Relaxed structures from a DFT study of the aqueous cleavage of the Si-O bond of Si(OH)F2-OSiH3 (a cluster model of SiO2) by water; 3 further explicit waters

They can include metastable forms and fragments. Learned potentials proposed many of the starting structures.

The reactants' complex (2 F, 12 H, 6 O and 2 Si atoms, singlet), relaxed in B3LYP-D4 in a continuum of water:
22
pbc="F F F"
O -0.174 0.923 -1.684
Si -0.824 -0.538 -1.778
F -0.685 -1.117 -3.265
F -2.403 -0.395 -1.571
O -0.255 -1.603 -0.743
Si 0.736 -2.702 -0.007
O -1.593 2.632 0.063
O 1.299 0.254 1.932
O -1.403 0.63 1.942
O 2.065 1.184 -0.468
H -1.143 2.157 -0.667
H 0.612 -3.993 -0.722
H 0.293 -2.849 1.394
H 2.133 -2.219 -0.07
H 0.744 1.035 -1.24
H -2.48 2.831 -0.275
H 1.635 0.771 2.68
H 0.314 0.37 1.958
H -1.903 -0.138 1.626
H -1.562 1.34 1.273
H 1.851 0.838 0.442
H 2.743 0.588 -0.821

The products' complex (2 F, 12 H, 6 O and 2 Si atoms, singlet), relaxed in B3LYP-D4 in a continuum of water:
22
pbc="F F F"
O 1.005 -0.934 1.815
Si -0.498 -0.625 2.261
F -0.996 -1.882 3.119
F -0.592 0.599 3.292
O -0.686 -0.944 -1.322
Si 0.18 -2.31 -1.707
O -1.678 2.41 0.153
O 2.264 0.622 0.154
O -1.541 -0.295 1.075
O 0.275 1.519 -1.502
H 1.499 -0.321 1.178
H -0.312 -3.379 -0.81
H 1.63 -2.084 -1.498
H -0.053 -2.693 -3.122
H -1.758 1.539 0.595
H -0.414 1.988 -0.96
H 1.61 1.023 -0.47
H 2.68 1.372 0.607
H -1.299 -0.607 0.152
H -1.39 3.019 0.849
H -0.309 -0.045 -1.539
H 0.384 2.027 -2.321

An intermediate (2 F, 12 H, 6 O and 2 Si atoms, singlet), relaxed in B3LYP-D4 in a continuum of water:
22
pbc="F F F"
O -0.77 -1.04 0.189
Si 0.094 0.153 1.306
F -0.274 -0.883 2.512
F 0.848 1.197 2.408
O -0.995 1.285 0.816
Si -1.236 2.897 1.085
O -1.083 -0.283 -2.275
O 0.201 -3.476 0.066
O 1.501 -0.119 0.457
O 1.6 0.124 -2.309
H -0.399 -1.975 0.149
H -1.591 3.148 2.502
H -0.025 3.676 0.732
H -2.36 3.313 0.215
H -0.127 -0.081 -2.446
H -1.547 0.565 -2.359
H -0.073 -4.025 0.819
H 1.171 -3.464 0.109
H 2.273 0.348 0.811
H -0.947 -0.732 -0.763
H 1.647 -0.009 -1.334
H 2.093 -0.618 -2.691

An intermediate (2 F, 12 H, 6 O and 2 Si atoms, singlet), relaxed in B3LYP-D4 in a continuum of water:
22
pbc="F F F"
O 0.195 -0.589 -1.443
Si -0.143 -0.863 0.181
F 1.126 0.242 0.584
F -1.436 -1.93 -0.247
O 0.655 -2.069 0.993
Si 0.37 -3.665 1.28
O -1.212 0.132 1.015
O 0.644 1.858 -2.54
O 1.054 2.714 -0.196
O -1.273 2.841 0.788
H -0.37 -1.102 -2.039
H -0.877 -3.861 2.06
H 1.515 -4.172 2.074
H 0.283 -4.437 0.017
H -2.119 -0.207 1.02
H -1.32 3.26 1.662
H 0.511 0.922 -2.235
H 1.428 1.843 -3.111
H 0.917 2.493 -1.203
H 1.263 1.818 0.191
H -1.32 1.863 0.952
H 0.11 2.908 0.197

An intermediate (2 F, 12 H, 6 O and 2 Si atoms, singlet), relaxed in B3LYP-D4 in a continuum of water:
22
pbc="F F F"
O 1.712 0.723 -0.588
Si 0.683 0.657 -1.892
F -0.21 1.994 -2.161
F 1.858 1.148 -2.994
O -0.645 0.114 -0.7
Si -1.419 -1.391 -0.614
O 1.687 -0.834 1.688
O 0.323 -0.737 -2.704
O -1.149 1.744 1.101
O -0.249 0.354 3.184
H 2.613 1.014 -0.796
H -0.417 -2.466 -0.484
H -2.288 -1.589 -1.789
H -2.236 -1.298 0.616
H 1.689 -0.313 0.851
H 1.518 -1.749 1.417
H 0.852 -0.923 -3.494
H -0.888 1.27 1.944
H -0.887 0.822 0.061
H -2.099 1.928 1.176
H -0.887 -0.308 3.491
H 0.441 -0.159 2.686
